Relaxed structures from a DFT study of the 180° domain wall on (100) in tetragonal PbTi0.833Zr0.167O3

They can include metastable forms and reference structures, such as a clean host or a free molecule. Learned potentials proposed many of the starting structures, and made any amorphous part.

The alloy with the wall at one place (O108Pb36Ti30Zr6), relaxed in r2SCAN+rVV10:
180
Lattice="8.3691 0 -0.0016 0 7.846 -0.0007 -0.0064 -0.0032 35.3249" pbc="T T T"
O 8.322 1.889 1.852
Zr 1.989 1.994 1.93
O 4.265 1.96 1.88
Ti 6.13 2.064 1.926
O 6.336 3.918 1.917
O 0.071 5.889 1.946
Ti 1.882 5.923 1.906
Ti 6.074 5.952 1.937
O 6.309 7.817 1.911
O 2.184 4.015 2.031
O 4.276 5.852 1.959
O 2.225 7.772 2.007
Pb 7.989 0.016 3.823
O 6.4 1.942 3.825
Pb 8.006 4.034 3.857
O 6.416 5.872 3.882
O 2.19 1.938 4.011
Pb 3.797 4.051 3.952
O 2.23 5.895 3.959
Pb 3.788 7.814 3.963
O 6.471 3.998 5.847
O 0.109 5.879 5.841
O 0.106 1.964 5.929
Ti 1.909 1.98 5.897
O 4.132 1.958 5.948
Zr 6.086 1.974 5.888
O 2.192 3.938 5.927
Ti 1.863 5.902 5.883
O 4.303 5.886 5.859
Ti 6.086 5.898 5.87
O 2.191 7.838 5.947
O 6.465 7.784 5.855
Pb 8.069 0.031 7.848
O 6.449 5.883 7.779
Pb 3.735 0.024 7.857
O 2.187 1.969 7.901
O 6.455 1.967 7.938
Pb 3.734 3.929 7.86
Pb 8.07 3.927 7.852
O 2.18 5.88 7.858
O 2.192 0.009 9.829
Ti 1.881 1.971 9.843
O 4.296 1.966 9.843
O 2.193 3.923 9.836
O 0.113 5.887 9.814
Ti 1.911 5.894 9.822
O 4.133 5.886 9.832
Zr 6.091 5.893 9.822
O 6.471 0.075 9.861
O 0.128 1.966 9.873
Ti 6.071 1.969 9.85
O 6.47 3.859 9.868
Pb 3.773 0.016 11.77
Pb 8.027 0.04 11.824
O 2.239 1.963 11.796
O 6.426 1.959 11.828
Pb 3.774 3.934 11.768
Pb 8.026 3.911 11.827
O 2.193 5.89 11.783
O 6.467 5.889 11.877
O 2.235 0.013 13.722
O 0.123 1.959 13.749
Ti 6.081 1.98 13.734
O 2.236 3.922 13.717
Ti 1.885 5.9 13.72
O 4.312 5.888 13.721
O 6.421 0.009 13.788
Ti 1.891 1.978 13.753
O 4.308 1.964 13.767
O 6.414 3.919 13.777
O 0.123 5.887 13.786
Ti 6.075 5.901 13.768
Pb 3.85 0.087 15.632
Pb 3.852 3.931 15.634
O 2.287 5.878 15.611
Pb 7.964 0.058 15.69
O 2.245 1.964 15.678
O 6.433 1.951 15.695
Pb 7.953 3.968 15.709
O 6.388 5.864 15.718
O 2.255 0.089 17.641
Ti 6.087 2.038 17.647
O 2.252 3.859 17.637
O 6.352 3.902 17.649
O 6.354 7.832 17.615
O 4.293 1.941 17.683
O 0.112 1.952 17.686
Ti 1.914 2.017 17.656
O 8.331 5.825 17.729
Zr 1.977 5.922 17.656
O 4.284 5.877 17.74
Ti 6.138 5.992 17.678
Pb 4.076 0.27 19.586
O 2.078 1.862 19.634
O 6.297 1.876 19.552
Pb 8.231 4.195 19.575
O 6.247 5.787 19.648
Pb 0.051 0.291 19.657
Pb 4.214 4.197 19.663
O 2.049 5.801 19.719
O 4.036 1.952 21.545
O 8.354 1.891 21.553
Zr 6.333 1.994 21.611
Ti 2.179 2.062 21.592
O 6.074 4.008 21.645
O 4.019 5.851 21.612
Ti 6.414 5.934 21.608
O 8.214 5.874 21.594
Ti 2.22 5.958 21.614
O 1.977 7.822 21.645
O 1.963 3.901 21.666
O 6.067 7.776 21.652
Pb 0.356 0.052 23.539
O 1.923 1.941 23.576
Pb 0.346 3.966 23.561
Pb 4.456 4.027 23.61
O 1.873 5.862 23.574
O 6.059 5.882 23.599
Pb 4.46 7.832 23.607
O 6.04 1.949 23.668
O 1.89 0.003 25.507
Ti 2.244 1.973 25.52
Ti 6.397 1.974 25.544
O 8.171 1.956 25.548
O 1.88 3.913 25.501
Ti 2.212 5.902 25.506
O 3.989 5.881 25.503
Ti 6.428 5.897 25.517
O 8.186 5.878 25.492
O 4.003 1.96 25.564
O 6.073 3.929 25.567
O 6.067 7.841 25.568
Pb 0.27 0.064 27.421
Pb 0.272 3.888 27.422
O 1.843 5.877 27.392
Pb 4.522 0.009 27.48
O 1.865 1.957 27.464
O 6.056 1.954 27.502
Pb 4.522 3.941 27.483
O 6.095 5.884 27.483
O 1.83 0.077 29.439
Ti 2.224 1.968 29.427
O 3.995 1.961 29.444
Ti 6.405 1.973 29.438
O 8.16 1.953 29.433
O 1.827 3.85 29.429
O 6.089 3.915 29.442
Zr 2.181 5.893 29.437
Ti 6.395 5.897 29.426
O 8.182 5.884 29.439
O 6.086 0.002 29.45
O 4.144 5.871 29.461
Pb 4.509 3.981 31.35
Pb 4.516 0.027 31.362
Pb 0.274 0.091 31.429
O 1.86 1.958 31.388
O 6.056 1.953 31.388
Pb 0.282 3.921 31.428
O 6.093 5.863 31.408
O 1.836 5.851 31.48
O 8.148 1.95 33.349
Ti 2.243 2.018 33.328
Ti 6.345 2.035 33.336
Ti 6.381 5.944 33.346
O 1.921 7.839 33.309
O 6.085 7.83 33.327
O 4.037 1.956 33.368
O 1.879 3.904 33.352
O 6.084 3.917 33.353
O 4.004 5.865 33.389
O 8.175 5.854 33.416
Ti 2.203 5.975 33.38
O 1.959 1.9 35.206
Pb 0.08 4.115 35.188
Pb 4.34 0.166 35.283
Pb 8.284 0.256 35.287
O 6.183 1.862 35.267
Pb 4.287 4.147 35.261
O 1.993 5.811 35.315
O 6.141 5.834 35.288

The alloy with the wall at one place (O108Pb36Ti30Zr6), relaxed in r2SCAN+rVV10:
180
Lattice="8.3691 0 0.0015 0 7.846 -0.0008 0.0065 -0.0037 35.3253" pbc="T T T"
Pb 4.066 0.294 0.032
O 2.037 1.865 0.01
Pb 8.272 4.201 0.041
O 6.238 5.79 0.023
O 2.063 5.806 0.094
O 4.131 1.894 1.931
O 0.08 1.956 1.92
Zr 6.152 1.998 1.986
Ti 1.937 2.065 1.967
O 2.152 3.905 2.041
O 6.41 4.011 2.021
O 0.097 5.853 1.989
O 4.27 5.878 1.971
Ti 6.07 5.938 1.982
Ti 1.896 5.961 1.989
O 2.138 7.825 2.021
O 6.418 7.78 2.026
Pb 3.759 0.056 3.914
Pb 3.77 3.97 3.936
O 2.243 5.865 3.95
O 2.192 1.945 3.951
O 6.444 1.952 4.043
Pb 8.029 4.031 3.986
O 6.425 5.886 3.975
Pb 8.025 7.835 3.983
O 2.225 0.007 5.882
O 0.113 1.964 5.94
Ti 1.872 1.977 5.895
O 4.314 1.96 5.925
Ti 6.088 1.978 5.919
O 2.236 3.917 5.876
O 6.412 3.932 5.942
O 0.127 5.884 5.878
Ti 1.904 5.905 5.881
O 4.298 5.881 5.869
Ti 6.057 5.901 5.892
O 6.418 7.844 5.943
Pb 3.846 0.068 7.795
O 2.251 1.961 7.84
Pb 3.844 3.892 7.796
O 2.273 5.88 7.767
Pb 7.963 0.012 7.855
O 6.429 1.958 7.877
Pb 7.963 3.945 7.859
O 6.391 5.887 7.858
O 6.4 0.006 9.825
O 2.286 0.081 9.814
O 0.121 1.965 9.818
Ti 1.892 1.972 9.801
O 4.325 1.957 9.81
Ti 6.081 1.977 9.813
O 2.289 3.854 9.805
O 6.396 3.919 9.817
Zr 1.935 5.896 9.812
O 4.304 5.888 9.815
Ti 6.09 5.9 9.8
O 8.341 5.875 9.838
Pb 7.969 0.03 11.737
Pb 7.976 3.984 11.725
Pb 3.843 0.094 11.802
O 2.257 1.961 11.764
O 6.431 1.956 11.764
Pb 3.835 3.924 11.801
O 6.393 5.867 11.783
O 2.281 5.857 11.855
O 0.08 1.96 13.743
Ti 1.873 2.02 13.702
O 4.339 1.954 13.726
Ti 6.143 2.038 13.711
O 2.24 3.908 13.726
O 6.402 3.921 13.728
Ti 6.105 5.947 13.721
O 2.199 7.844 13.686
O 6.401 7.834 13.703
O 0.114 5.869 13.764
O 4.312 5.858 13.793
Ti 1.914 5.977 13.755
O 2.169 1.904 15.581
O 6.312 1.863 15.642
Pb 4.038 4.11 15.559
Pb 8.203 4.145 15.639
Pb 8.148 0.161 15.66
Pb 4.202 0.255 15.656
O 2.133 5.811 15.69
O 6.356 5.837 15.663
O 4.177 1.886 17.555
Zr 2.14 1.99 17.63
O 8.235 1.958 17.582
Ti 6.369 2.06 17.626
O 6.164 3.914 17.616
Ti 2.25 5.92 17.606
O 4.061 5.887 17.648
Ti 6.424 5.949 17.637
O 6.193 7.814 17.612
O 1.948 4.012 17.731
O 8.222 5.847 17.662
O 1.906 7.769 17.705
Pb 4.509 0.013 19.523
O 6.099 1.94 19.526
Pb 0.332 4.049 19.649
Pb 4.493 4.03 19.556
O 6.084 5.868 19.582
O 1.941 1.934 19.711
O 1.9 5.893 19.658
Pb 0.341 7.81 19.661
O 6.028 3.994 21.548
O 4.021 5.876 21.542
Ti 2.22 1.977 21.596
O 4.024 1.96 21.629
Zr 6.413 1.97 21.588
O 8.367 1.955 21.649
O 1.938 3.934 21.627
Ti 2.267 5.898 21.583
Ti 6.412 5.895 21.57
O 8.196 5.883 21.56
O 1.939 7.834 21.647
O 6.034 7.78 21.555
Pb 4.429 0.027 23.548
O 6.05 5.88 23.479
Pb 0.394 0.02 23.555
O 1.942 1.965 23.601
O 6.043 1.964 23.639
Pb 0.396 3.926 23.559
Pb 4.429 3.924 23.551
O 1.949 5.877 23.559
O 1.937 0.006 25.53
Ti 2.248 1.968 25.543
Ti 6.427 1.965 25.55
O 8.202 1.963 25.545
O 1.936 3.919 25.536
Ti 2.218 5.891 25.522
O 4.016 5.884 25.515
Zr 6.407 5.889 25.522
O 8.365 5.882 25.534
O 6.028 0.072 25.562
O 4.001 1.962 25.574
O 6.028 3.856 25.569
Pb 0.356 0.012 27.469
Pb 4.471 0.037 27.525
O 1.889 1.959 27.496
O 6.072 1.956 27.528
Pb 0.355 3.931 27.468
Pb 4.471 3.908 27.527
O 1.936 5.887 27.484
O 6.031 5.885 27.578
O 1.894 0.009 29.423
O 4.006 1.955 29.449
Ti 6.417 1.977 29.434
O 1.893 3.918 29.417
Ti 2.244 5.897 29.42
O 8.185 5.885 29.423
O 6.077 0.005 29.488
Ti 2.238 1.975 29.453
O 8.19 1.96 29.468
O 6.084 3.916 29.478
O 4.005 5.883 29.486
Ti 6.422 5.898 29.468
Pb 0.279 0.082 31.331
Pb 0.277 3.928 31.334
O 1.841 5.874 31.311
Pb 4.534 0.054 31.392
O 6.065 1.947 31.396
O 1.883 1.96 31.378
Pb 4.545 3.964 31.411
O 6.109 5.861 31.419
O 1.873 0.085 33.342
Ti 6.411 2.034 33.347
O 1.876 3.855 33.338
O 6.144 3.898 33.349
O 6.143 7.828 33.316
O 4.015 1.949 33.387
O 8.205 1.938 33.386
Ti 2.213 2.014 33.355
O 4.167 5.822 33.432
Zr 2.152 5.918 33.356
O 8.213 5.873 33.442
Ti 6.36 5.988 33.378
Pb 0.049 0.268 35.287
O 6.192 1.878 35.252
Pb 4.264 4.192 35.274

The alloy with the wall at one place (O108Pb36Ti30Zr6), relaxed in r2SCAN+rVV10:
180
Lattice="8.3691 0 0 0 7.846 0 0.0128 -0.0073 35.3253" pbc="T T T"
O 2.051 1.87 0.001
O 6.252 5.789 0.016
Pb 4.053 0.285 0.058
Pb 8.265 4.198 0.055
O 2.098 5.797 0.091
O 4.14 1.901 1.917
O 0.091 1.955 1.913
Zr 6.159 2.001 1.987
Ti 1.946 2.07 1.977
O 2.163 3.908 2.037
O 6.429 4.013 2.009
O 0.105 5.861 1.97
O 4.286 5.877 1.963
Ti 6.086 5.941 1.99
Ti 1.903 5.964 1.99
O 2.158 7.827 1.999
O 6.429 7.783 2.013
Pb 3.763 0.058 3.932
O 2.198 1.938 3.94
O 2.249 5.874 3.94
O 6.449 1.949 4.04
Pb 3.775 3.98 3.951
Pb 8.031 4.035 4.005
O 6.431 5.886 3.969
Pb 8.027 7.844 4.002
O 2.22 0.008 5.875
O 0.109 1.958 5.935
Ti 1.871 1.987 5.901
O 4.312 1.959 5.924
Ti 6.087 1.991 5.924
O 2.232 3.918 5.851
O 6.411 3.933 5.93
O 0.126 5.882 5.878
Ti 1.905 5.915 5.886
O 4.297 5.883 5.862
Ti 6.055 5.911 5.9
O 6.424 7.842 5.935
Pb 3.837 0.121 7.824
O 2.236 1.97 7.822
Pb 3.832 3.906 7.82
O 2.259 5.86 7.758
Pb 7.971 0.055 7.858
O 6.424 1.941 7.868
Pb 7.96 3.985 7.882
O 6.381 5.874 7.858
O 2.205 0.091 9.756
O 4.301 1.926 9.81
O 0.062 1.959 9.83
Ti 1.867 2.005 9.821
Ti 6.104 2.035 9.821
O 2.232 3.849 9.772
O 6.311 3.901 9.803
Zr 1.979 5.918 9.819
Ti 6.135 5.981 9.809
O 6.339 7.831 9.808
O 8.318 5.819 9.859
O 4.274 5.879 9.87
Pb 4.247 0.254 11.768
O 2.01 1.883 11.764
O 6.181 1.906 11.773
Pb 4.33 4.11 11.786
Pb 8.301 4.184 11.798
O 6.207 5.783 11.786
Pb 0.07 0.223 11.859
O 1.968 5.822 11.868
O 6.115 -0.002 13.718
O 8.194 1.939 13.655
O 4.026 1.951 13.676
Ti 6.394 2.028 13.718
Ti 2.222 2.057 13.687
O 6.107 3.91 13.732
O 4.053 5.878 13.694
O 8.167 5.869 13.725
Ti 2.258 5.953 13.742
Ti 6.361 5.972 13.728
O 1.903 7.83 13.732
O 1.932 3.922 13.763
Pb 0.289 0.018 15.631
O 1.846 1.935 15.593
O 6.11 1.945 15.647
Pb 0.283 4.012 15.632
Pb 4.526 0.064 15.708
Pb 4.534 3.958 15.698
O 1.88 5.882 15.692
O 6.074 5.877 15.677
Zr 2.19 1.973 17.638
O 4.149 1.952 17.574
Ti 6.407 1.978 17.627
O 8.197 1.963 17.63
O 6.094 3.935 17.607
Ti 2.218 5.895 17.632
O 3.995 5.887 17.648
Ti 6.432 5.9 17.636
O 8.186 5.883 17.649
O 6.096 7.836 17.612
O 1.84 4.004 17.66
O 1.839 7.776 17.667
O 6.08 1.962 19.528
Pb 4.503 3.978 19.56
O 1.877 5.885 19.633
O 6.064 5.883 19.571
Pb 4.504 7.814 19.554
O 1.909 1.963 19.7
Pb 0.314 3.989 19.678
Pb 0.317 7.802 19.677
O 6.021 3.995 21.536
O 4.003 5.885 21.538
O 6.022 7.778 21.538
Ti 2.209 1.967 21.603
O 4.008 1.964 21.622
Zr 6.394 1.965 21.595
O 8.348 1.962 21.637
O 1.919 3.937 21.617
Ti 2.252 5.889 21.584
Ti 6.401 5.888 21.575
O 8.183 5.885 21.556
O 1.919 7.836 21.616
O 1.939 5.886 23.544
O 6.041 5.883 23.476
Pb 0.384 0.01 23.566
Pb 4.416 0.016 23.576
O 1.931 1.962 23.588
O 6.03 1.964 23.638
Pb 0.384 3.922 23.567
Pb 4.416 3.916 23.576
O 1.931 0.005 25.517
Ti 2.238 1.965 25.546
O 8.196 1.962 25.533
O 1.931 3.919 25.516
Ti 2.21 5.888 25.527
O 4.009 5.884 25.499
Zr 6.403 5.886 25.525
O 8.36 5.884 25.518
O 6.02 0.07 25.551
O 3.992 1.962 25.562
Ti 6.422 1.963 25.554
O 6.02 3.855 25.556
Pb 0.352 0.013 27.483
Pb 4.471 0.033 27.544
O 1.885 1.961 27.486
O 6.07 1.955 27.521
Pb 0.352 3.926 27.483
Pb 4.472 3.905 27.547
O 1.934 5.883 27.472
O 6.029 5.883 27.573
O 1.898 0.007 29.406
O 4.009 1.954 29.439
Ti 6.42 1.975 29.438
O 1.895 3.916 29.406
Ti 2.242 5.895 29.422
O 8.191 5.883 29.41
O 6.079 0.003 29.476
Ti 2.24 1.973 29.459
O 8.193 1.958 29.457
O 6.088 3.913 29.467
O 4.005 5.881 29.478
Ti 6.429 5.895 29.471
O 1.848 5.874 31.306
Pb 4.543 0.049 31.405
Pb 0.284 0.087 31.352
O 6.073 1.942 31.388
O 1.891 1.956 31.368
Pb 0.284 3.921 31.355
Pb 4.552 3.965 31.426
O 6.118 5.86 31.411
O 1.893 0.083 33.328
Ti 6.419 2.032 33.349
O 1.889 3.852 33.316
O 6.166 3.896 33.333
O 6.155 7.824 33.307
O 4.033 1.949 33.38
O 8.215 1.929 33.365
Ti 2.231 2.01 33.367
O 4.177 5.814 33.42
Zr 2.159 5.915 33.357
O 8.227 5.872 33.433
Ti 6.371 5.984 33.384
Pb 0.045 0.271 35.303
O 6.234 1.873 35.251
Pb 4.256 4.202 35.3

The alloy with the wall at one place (O108Pb36Ti30Zr6), relaxed in r2SCAN+rVV10:
180
Lattice="8.3691 0 0 0 7.846 0 0.0128 -0.0073 35.3253" pbc="T T T"
Pb 4.061 0.289 0.04
O 2.042 1.864 0.007
Pb 8.265 4.197 0.044
O 6.242 5.786 0.021
O 2.081 5.797 0.094
O 4.135 1.896 1.926
O 0.085 1.952 1.919
Zr 6.154 1.996 1.987
Ti 1.938 2.063 1.97
O 2.156 3.903 2.041
O 6.42 4.009 2.018
O 0.1 5.856 1.979
O 4.278 5.872 1.97
Ti 6.077 5.936 1.986
Ti 1.897 5.96 1.989
O 2.148 7.823 2.016
O 6.421 7.778 2.024
Pb 3.762 0.051 3.919
O 2.196 1.94 3.949
Pb 3.772 3.968 3.941
O 2.245 5.866 3.947
O 6.449 1.95 4.043
Pb 8.03 4.024 3.994
O 6.431 5.884 3.973
Pb 8.026 7.835 3.991
O 2.229 0.004 5.882
O 0.117 1.963 5.938
Ti 1.876 1.974 5.897
O 4.315 1.959 5.923
Ti 6.088 1.974 5.923
O 2.238 3.915 5.872
O 6.415 3.93 5.938
O 0.13 5.883 5.879
Ti 1.906 5.902 5.883
O 4.301 5.879 5.866
Ti 6.06 5.898 5.894
O 6.419 7.843 5.942
Pb 3.848 0.057 7.803
O 2.253 1.963 7.839
Pb 3.848 3.887 7.803
O 2.277 5.877 7.767
Pb 7.964 0.005 7.864
O 6.428 1.962 7.877
Pb 7.963 3.937 7.865
O 6.388 5.884 7.856
O 6.397 0.007 9.82
O 2.288 0.077 9.807
O 0.124 1.963 9.815
Ti 1.895 1.965 9.8
O 4.325 1.961 9.809
Ti 6.08 1.966 9.817
O 2.29 3.851 9.809
O 6.395 3.918 9.822
Zr 1.929 5.888 9.814
O 4.307 5.886 9.814
Ti 6.095 5.89 9.804
O 8.338 5.884 9.82
Pb 7.972 0.007 11.75
Pb 7.972 3.931 11.748
Pb 3.849 0.045 11.802
O 2.259 1.964 11.764
O 6.434 1.957 11.766
Pb 3.849 3.894 11.803
O 6.392 5.886 11.784
O 2.28 5.885 11.855
O 2.245 0.003 13.718
O 6.423 -0.002 13.726
O 0.114 1.962 13.705
Ti 1.879 1.972 13.688
O 4.34 1.963 13.687
Ti 6.106 1.972 13.723
O 2.249 3.927 13.723
O 6.426 3.923 13.717
O 0.114 5.878 13.741
Ti 1.883 5.897 13.749
Ti 6.099 5.897 13.715
O 4.332 5.884 13.771
Pb 3.845 -0.001 15.625
O 2.273 1.955 15.584
Pb 3.848 4.005 15.617
Pb 7.974 0.035 15.677
O 6.42 1.954 15.654
Pb 7.977 3.978 15.659
O 2.256 5.883 15.676
O 6.434 5.856 15.675
Zr 1.995 2.007 17.634
Ti 6.13 2.046 17.623
O 6.372 3.91 17.615
O 2.261 4.017 17.625
Ti 1.913 5.926 17.649
Ti 6.107 5.964 17.642
O 2.247 7.775 17.616
O 6.376 7.818 17.578
O 4.292 1.936 17.655
O 8.355 1.914 17.704
O 0.101 5.854 17.658
O 4.311 5.883 17.7
O 6.253 1.837 19.536
Pb 4.174 0.2 19.636
Pb 8.283 0.245 19.553
Pb 4.173 4.215 19.622
Pb 8.302 4.223 19.571
O 2.026 5.818 19.621
O 6.316 5.821 19.581
O 2.11 1.839 19.695
O 8.368 1.911 21.549
O 4.009 5.878 21.487
O 4.042 1.911 21.597
Ti 2.175 2.04 21.583
Zr 6.363 2.008 21.607
O 1.992 3.901 21.634
O 6.052 4.009 21.551
O 8.239 5.841 21.576
Ti 6.428 5.925 21.577
Ti 2.203 5.961 21.553
O 6.081 7.776 21.577
O 1.984 7.81 21.68
Pb 0.392 0.046 23.541
O 6.037 5.866 23.482
Pb 4.409 0.061 23.559
O 1.923 1.944 23.592
O 6.054 1.953 23.648
Pb 0.395 3.975 23.571
Pb 4.406 3.992 23.564
O 1.949 5.84 23.555
O 1.929 -0.006 25.52
Ti 2.236 1.972 25.536
O 1.93 3.909 25.533
Ti 2.209 5.9 25.521
O 4.011 5.872 25.501
Zr 6.402 5.893 25.525
O 8.361 5.861 25.51
O 6.024 0.071 25.57
O 3.99 1.953 25.555
Ti 6.425 1.968 25.554
O 8.199 1.958 25.552
O 6.017 3.856 25.567
Pb 0.353 0.019 27.478
Pb 4.468 0.04 27.533
O 1.887 1.947 27.492
O 6.061 1.956 27.529
Pb 0.352 3.925 27.471
Pb 4.469 3.909 27.532
O 1.93 5.88 27.477
O 6.026 5.878 27.577
O 1.89 0.004 29.418
O 4.004 1.95 29.449
Ti 6.413 1.974 29.437
O 1.891 3.912 29.412
Ti 2.238 5.893 29.419
O 8.184 5.881 29.419
O 6.074 0.001 29.482
Ti 2.236 1.972 29.455
O 8.187 1.954 29.461
O 6.082 3.912 29.477
O 4 5.879 29.483
Ti 6.422 5.894 29.47
Pb 0.277 0.082 31.339
Pb 0.277 3.922 31.341
O 1.841 5.868 31.31
Pb 4.534 0.049 31.395
O 6.066 1.94 31.394
O 1.883 1.955 31.375
Pb 4.544 3.963 31.416
O 6.109 5.859 31.416
O 1.879 0.081 33.338
Ti 6.41 2.032 33.348
O 1.877 3.851 33.331
O 6.153 3.894 33.342
O 6.145 7.823 33.316
O 4.02 1.946 33.385
O 8.206 1.93 33.377
Ti 2.219 2.01 33.36
O 4.168 5.815 33.427
Zr 2.151 5.914 33.356
O 8.216 5.87 33.44
Ti 6.361 5.984 33.381
Pb 0.045 0.266 35.289
O 6.213 1.87 35.253
Pb 4.255 4.195 35.29

The alloy with the wall at one place (O108Pb36Ti30Zr6), relaxed in r2SCAN+rVV10:
180
Lattice="8.3691 0 0 0 7.846 0 0.0128 -0.0073 35.3253" pbc="T T T"
Pb 4.07 0.29 0.045
O 2.046 1.868 0.009
O 6.249 5.79 0.026
Pb 8.264 4.201 0.058
O 2.085 5.801 0.097
O 4.137 1.9 1.929
O 0.088 1.956 1.919
Zr 6.156 2.001 1.993
Ti 1.944 2.068 1.977
O 2.159 3.907 2.043
O 6.423 4.013 2.018
O 0.103 5.86 1.98
O 4.281 5.878 1.972
Ti 6.081 5.941 1.993
Ti 1.902 5.965 1.993
O 2.149 7.827 2.016
O 6.426 7.783 2.022
Pb 3.764 0.055 3.926
O 2.197 1.943 3.95
Pb 3.775 3.974 3.948
O 2.248 5.87 3.949
O 6.452 1.953 4.045
Pb 8.032 4.028 4.003
O 6.432 5.889 3.973
Pb 8.029 7.839 4
O 2.228 0.008 5.882
O 6.418 0.001 5.94
O 0.117 1.967 5.938
Ti 1.876 1.978 5.901
O 4.313 1.963 5.921
Ti 6.086 1.978 5.925
O 2.237 3.919 5.871
O 6.414 3.935 5.935
O 0.13 5.887 5.877
Ti 1.906 5.906 5.885
O 4.299 5.882 5.865
Ti 6.058 5.902 5.898
Pb 3.847 0.061 7.809
O 2.253 1.967 7.839
Pb 3.847 3.89 7.809
O 2.276 5.88 7.767
Pb 7.961 0.008 7.87
O 6.424 1.967 7.874
Pb 7.96 3.941 7.87
O 6.385 5.888 7.853
O 6.391 0.011 9.814
O 2.283 0.08 9.804
O 0.119 1.967 9.806
Ti 1.889 1.968 9.801
O 4.32 1.965 9.811
Ti 6.076 1.969 9.818
O 2.284 3.854 9.807
O 6.39 3.923 9.816
Zr 1.924 5.891 9.813
O 4.301 5.89 9.812
Ti 6.09 5.892 9.806
O 8.334 5.888 9.816
Pb 3.845 0.044 11.805
Pb 7.965 0.004 11.755
O 2.245 1.966 11.765
O 6.431 1.965 11.759
Pb 3.845 3.893 11.804
Pb 7.966 3.933 11.754
O 6.386 5.891 11.777
O 2.274 5.889 11.854
O 2.241 0.005 13.724
O 6.409 0.004 13.71
O 0.108 1.966 13.706
Ti 1.874 1.968 13.687
O 4.324 1.966 13.673
Ti 6.094 1.968 13.718
O 2.24 3.928 13.726
O 6.411 3.928 13.706
O 0.112 5.889 13.722
Ti 1.877 5.892 13.744
Ti 6.089 5.891 13.715
O 4.322 5.888 13.764
O 2.281 1.962 15.59
O 6.387 1.968 15.636
Pb 3.85 3.956 15.616
Pb 3.851 7.837 15.62
Pb 7.963 0.013 15.677
Pb 7.963 3.933 15.673
O 2.25 5.89 15.683
O 6.423 5.882 15.664
Zr 1.925 1.971 17.631
O 4.299 1.964 17.633
Ti 6.097 1.977 17.623
O 8.341 1.955 17.583
O 6.397 3.936 17.6
O 0.136 5.892 17.632
Ti 1.911 5.897 17.617
Ti 6.065 5.9 17.624
O 6.389 7.838 17.585
O 2.289 4.003 17.658
O 4.304 5.877 17.662
O 2.298 7.778 17.661
O 6.399 1.944 19.517
Pb 7.981 4.022 19.548
O 6.436 5.888 19.538
Pb 3.845 0.008 19.646
Pb 3.854 4.033 19.613
O 2.245 5.875 19.626
Pb 7.968 7.828 19.55
O 2.249 1.941 19.699
O 6.422 4.007 21.447
Ti 1.915 5.97 21.549
O 6.394 7.772 21.465
O 0.11 1.932 21.632
Ti 1.956 2.04 21.583
Zr 6.183 1.996 21.614
O 2.184 3.912 21.626
O 4.263 5.84 21.563
O 0.128 5.872 21.58
Ti 6.083 5.914 21.59
O 2.184 7.825 21.623
O 4.159 1.933 21.715
Pb 3.986 4.145 23.506
O 2.084 5.787 23.546
O 6.247 5.809 23.46
Pb 0.156 0.226 23.605
Pb 4.036 0.282 23.574
O 2.036 1.866 23.592
Pb 0.134 4.188 23.562
O 6.262 1.878 23.655
O 8.354 5.848 25.444
O 3.995 1.944 25.526
O 8.256 1.921 25.535
Ti 6.443 1.989 25.533
O 1.957 3.907 25.518
O 4.023 5.853 25.496
Zr 6.334 5.914 25.505
Ti 2.186 5.959 25.547
O 1.954 7.828 25.52
O 6.079 0.08 25.649
Ti 2.207 2.042 25.568
O 6.102 3.846 25.633
Pb 0.33 0.056 27.516
Pb 4.49 0.08 27.533
O 1.895 1.946 27.496
Pb 4.497 3.92 27.529
Pb 0.33 3.97 27.5
O 1.915 5.868 27.473
O 6.065 1.957 27.556
O 6.038 5.867 27.59
O 1.889 0.005 29.418
Ti 6.418 1.984 29.444
O 1.886 3.916 29.414
Ti 2.243 5.904 29.431
O 8.189 5.878 29.414
O 6.082 0.002 29.493
Ti 2.239 1.984 29.471
O 4.006 1.956 29.467
O 8.197 1.951 29.453
O 6.091 3.915 29.495
O 4.002 5.879 29.488
Ti 6.422 5.903 29.472
O 1.846 5.87 31.313
Pb 0.28 0.091 31.359
Pb 4.539 0.056 31.405
O 6.072 1.94 31.405
O 1.883 1.956 31.378
Pb 0.278 3.932 31.358
Pb 4.549 3.968 31.425
O 6.112 5.862 31.425
O 1.884 0.084 33.335
O 1.884 3.854 33.327
O 6.151 7.827 33.325
O 4.025 1.947 33.392
O 8.213 1.932 33.38
Ti 2.223 2.013 33.375
Ti 6.417 2.035 33.354
O 6.158 3.897 33.35
O 4.173 5.819 33.435
Zr 2.157 5.918 33.364
O 8.223 5.872 33.439
Ti 6.367 5.987 33.385
Pb 0.043 0.268 35.308
O 6.219 1.872 35.259
Pb 4.266 4.199 35.295
